Relaxed point defects in Ti8Fe8Co15 (F-43m)

Each is one defect in a periodic cell, named by the atoms that it adds and removes. Nearby atoms may have rearranged, and its site needn't be the most stable one. Unless it was free, the lattice is the bulk crystal's, which may come from another functional.

One interstitial H atom (Co30Fe16HTi16, net moment 85.2 μB), relaxed in r2SCAN with the lattice free:
63
Lattice="-5.804 0 5.804 5.7944 0 5.7944 0 11.6056 0" pbc="T T T"
Ti -1.437 4.362 1.448
Ti -1.349 10.256 1.36
Fe -1.443 1.462 1.454
Fe -1.458 7.286 1.47
Co 0.01 0.008 2.931
Co -2.891 2.918 2.901
Co 0.021 2.906 2.896
Co -2.891 5.826 2.902
Co 0.011 5.819 2.865
Co -2.891 8.719 2.902
Co -0.005 8.718 2.899
Co -2.891 11.598 2.901
Fe -4.338 1.462 4.349
Ti -1.446 1.453 4.346
Fe 1.475 1.476 4.331
Fe -1.457 4.368 4.335
Fe -4.323 7.286 4.334
Fe 1.46 7.271 4.346
Fe -1.46 10.147 4.332
Ti 1.46 10.163 4.347
Ti -4.345 4.362 4.355
Ti 1.418 4.436 4.389
Ti -1.361 7.19 4.432
Ti -4.432 10.256 4.443
Co -2.861 0.008 5.802
Co 0.007 0.013 5.799
Co 2.875 0.008 5.797
Co -5.792 2.941 5.804
Co -2.896 2.906 5.813
Co 0.006 2.877 5.799
Co 2.912 2.905 5.784
H 0.016 4.543 5.809
Co -5.792 5.816 5.804
Co -2.927 5.819 5.803
Co 2.942 5.82 5.794
Co -5.792 8.687 5.804
Co -2.893 8.718 5.788
Co 0.007 8.747 5.799
Co 2.907 8.718 5.811
Ti -4.433 1.366 7.163
Ti -1.404 4.436 7.21
Ti 1.374 7.189 7.166
Fe -1.461 1.476 7.267
Ti 1.459 1.454 7.252
Fe -4.33 4.342 7.266
Fe 1.467 4.368 7.259
Ti -4.346 7.267 7.25
Fe -1.447 7.271 7.252
Fe 1.473 10.148 7.266
Fe -4.34 10.162 7.256
Ti -1.446 10.163 7.252
Co -2.895 0.023 8.701
Co 0.004 0.008 8.667
Co -2.895 2.901 8.701
Co -0.008 2.905 8.704
Co -2.895 5.811 8.701
Co 0.002 5.82 8.734
Co -2.895 8.716 8.701
Co 0.019 8.718 8.699
Fe -1.46 4.342 10.136
Fe -1.45 10.162 10.146
Ti -1.357 1.366 10.239
Ti -1.444 7.268 10.152
